Relaxed structures: Fm-3m NaBr(100) on Cmce LaOS(201)

3 cells of NaBr(100) on 1 of LaOS(201), with [001] along [010]; the film is strained by +0.6% and +0.3% in the plane and +0.1% along its normal. The learned potential PET-MAD placed the film on the substrate, for up to three pairs of terminations. DFT then relaxed up to 6 Å on each side of the interface, with the rest of the substrate held and the rest of the film rigid, and the same atoms of each slab alone.

The interface (21 Br, 18 La, 21 Na, 18 O and 18 S atoms), relaxed in r2SCAN+rVV10:
96
Lattice="5.9275 0 0 -2.9637 8.8638 0 0 0 53.76" pbc="T T F"
S 4.667 0.843 6.845
O 1.775 4.88 6.941
La 0.291 3.347 7.342
S 0.141 0.544 8.369
La 2.875 5.381 8.727
O 4.566 3.624 8.964
O 1.632 3.463 9.229
La 3.195 1.593 9.394
S 0.786 7.49 9.606
S -0.757 6.521 10.68
La 0.094 3.405 11.006
O 1.579 1.47 11.236
O 4.525 1.611 11.325
La 2.972 8.54 11.592
S 2.227 5.52 11.808
S 3.703 4.492 12.918
La 2.964 1.43 13.152
O -1.514 8.43 13.469
O 1.45 8.43 13.469
La 0 6.566 13.785
S 0.739 3.503 14.019
S -0.739 2.513 15.121
La 2.964 8.315 15.356
O -1.45 6.451 15.672
O 1.514 6.451 15.672
La 2.964 4.587 15.988
S 2.224 1.524 16.222
S 3.703 0.535 17.325
La 0 6.336 17.559
O 1.45 4.472 17.875
O 4.413 4.472 17.875
La 0 2.608 18.191
S -2.224 8.409 18.426
S 2.224 7.42 19.528
La 2.964 4.357 19.762
O 1.514 2.494 20.078
O 4.478 2.494 20.078
La 2.964 0.629 20.394
S -0.739 6.431 20.629
S 0.704 5.423 21.774
La 0.031 2.369 21.975
O 1.444 0.477 22.209
O 4.391 0.509 22.314
La 2.898 7.505 22.605
S 3.72 4.397 22.895
S 2.163 3.453 23.956
La 2.885 0.44 24.137
O -1.496 7.447 24.382
O 1.394 7.286 24.658
La -0.165 5.484 24.862
S -0.189 1.651 25.142
La 3.078 7.481 26.301
S 1.329 1.284 26.546
O -1.584 5.733 26.514
Br 1.225 5.319 28.334
Na 4.161 4.809 28.525
Na 1.026 2.098 29.137
Br 4.007 1.965 29.175
Br -2.039 7.89 29.392
Na 0.85 7.975 29.469
Br 1.041 2.061 32.118
Na 4.005 2.054 32.109
Br 4.027 4.97 32.079
Na 1.068 4.977 32.178
Na -1.967 7.914 32.234
Br 1.002 7.912 32.254
Na 1.034 2.024 35.114
Br 3.998 2.024 35.114
Br 1.034 4.979 35.114
Na 3.998 4.979 35.114
Br -1.929 7.933 35.114
Na 1.035 7.933 35.114
Br 1.034 2.024 38.061
Na 3.998 2.024 38.061
Na 1.034 4.979 38.061
Br 3.998 4.979 38.061
Na -1.929 7.933 38.061
Br 1.035 7.933 38.061
Na 1.034 2.024 41.007
Br 3.998 2.024 41.007
Br 1.034 4.979 41.007
Na 3.998 4.979 41.007
Br -1.929 7.933 41.007
Na 1.035 7.933 41.007
Br 1.037 2.023 43.938
Br 4 4.978 43.938
Br 1.037 7.932 43.938
Na 4.01 2.029 43.973
Na 1.046 4.984 43.973
Na -1.917 7.938 43.973
Na 1.039 2.024 46.832
Na 4.003 4.979 46.832
Na 1.039 7.933 46.832
Br 4.002 2.022 46.96
Br 1.039 4.976 46.96
Br -1.925 7.931 46.96

The strained slab of Fm-3m NaBr(100) alone (21 Br and 21 Na atoms), relaxed in r2SCAN+rVV10:
42
Lattice="5.9275 0 0 -2.9637 8.8638 0 0 0 32" pbc="T T F"
Br 4.003 1.992 7.107
Br 1.037 4.946 7.107
Br -1.925 7.901 7.103
Na 1.038 1.992 7.235
Na 4.005 4.949 7.232
Na 1.037 7.907 7.24
Br 1.035 1.988 10.122
Na 4 1.993 10.083
Na 1.033 4.948 10.078
Br 3.999 4.947 10.121
Na -1.926 7.899 10.076
Br 1.034 7.9 10.119
Na 1.028 1.989 13.052
Br 3.992 1.989 13.052
Br 1.028 4.944 13.052
Na 3.992 4.944 13.052
Br -1.936 7.898 13.052
Na 1.028 7.898 13.052
Br 1.028 1.989 15.998
Na 3.992 1.989 15.998
Na 1.028 4.944 15.998
Br 3.992 4.944 15.998
Na -1.936 7.898 15.998
Br 1.028 7.898 15.998
Na 1.028 1.989 18.945
Br 3.992 1.989 18.945
Br 1.028 4.944 18.945
Na 3.992 4.944 18.945
Br -1.936 7.898 18.945
Na 1.028 7.898 18.945
Br 1.03 1.988 21.875
Na 4.004 1.994 21.91
Na 1.04 4.949 21.91
Br 3.994 4.943 21.875
Na -1.924 7.904 21.91
Br 1.03 7.897 21.875
Na 1.033 1.989 24.769
Na 3.997 4.944 24.769
Na 1.033 7.899 24.769
Br 3.996 1.987 24.897
Br 1.032 4.941 24.897
Br -1.932 7.896 24.897
